Relaxed point defects in Au4Ga3Sb3 (P3m1)

Each is one defect in a periodic cell, named by the atoms that it adds and removes. Nearby atoms may have rearranged, and its site needn't be the most stable one. Unless it was free, the lattice is the bulk crystal's, which may come from another functional.

One Ga vacancy (Au28Ga20Sb21), relaxed in r2SCAN:
69
Lattice="0 0 -13.1602 11.0139 -3.8153 -13.1602 2.2028 -11.446 13.1602" pbc="T T T"
Au 8.801 -5.1 -19.888
Sb 11.005 -6.28 -18.339
Au 8.718 -5.138 -16.962
Au 11.011 -8.879 -16.944
Ga 8.786 -7.641 -16.09
Ga 6.6 -3.824 -16.083
Sb 8.922 -5.035 -14.264
Sb 2.102 -1.201 -14.264
Sb 11.02 -8.879 -14.193
Au 11.071 -11.457 -13.193
Au 8.792 -7.576 -13.193
Au 6.663 -3.868 -13.183
Au 0 0 -13
Sb 6.614 -6.36 -11.552
Sb 4.404 -2.538 -11.552
Sb 8.811 -10.174 -11.543
Sb 11.009 -6.352 -11.471
Au 2.209 -3.821 -10.167
Au 6.6 -3.817 -10.167
Au 11.018 -11.432 -10.15
Au 8.797 -7.634 -10.15
Au 0 0 -10.055
Ga 4.406 -5.087 -9.352
Ga 8.817 -12.713 -9.316
Ga 6.61 -8.91 -9.316
Ga 11.007 -8.9 -9.316
Ga 8.797 -5.095 -9.308
Ga 2.217 -1.28 -9.308
Ga 11.013 -11.415 -7.556
Ga 4.396 -7.649 -7.579
Ga 8.785 -7.647 -7.556
Ga 2.192 -3.798 -7.579
Ga 6.629 -3.815 -7.579
Ga 0 0 -7.483
Au 4.406 -5.087 -6.782
Au 8.879 -12.74 -6.72
Au 6.555 -8.951 -6.72
Au 10.999 -8.832 -6.72
Au 2.219 -1.274 -6.728
Sb 6.573 -6.391 -5.39
Sb 2.192 -6.312 -5.39
Sb 4.451 -2.558 -5.39
Sb 8.811 -10.174 -5.335
Sb 11.086 -14.021 -5.179
Sb 4.342 -10.221 -5.179
Au 8.833 -12.727 -3.784
Au 6.59 -8.917 -3.784
Au 2.205 -8.796 -3.802
Au 4.406 -5.087 -3.834
Au 2.293 -1.327 -3.802
Ga 6.63 -11.462 -2.93
Ga 11.017 -11.419 -2.93
Ga 4.402 -7.619 -2.923
Ga 2.215 -3.818 -2.923
Sb 2.192 -9.025 -1.103
Sb 4.406 -5.087 -1.078
Sb 8.828 -12.735 -1.032
Sb 6.585 -8.909 -1.032
Au 6.57 -11.49 -0.033
Au 4.332 -7.652 -0.023
Au 2.221 -3.741 -0.023
Sb 2.199 -6.363 1.608
Sb 11.022 -13.989 1.689
Sb 4.402 -10.182 1.689
Au 6.618 -11.456 3.011
Au 4.408 -7.623 2.993
Ga 2.203 -8.886 3.852
Ga 6.636 -11.461 5.604
Au 2.197 -8.887 6.432
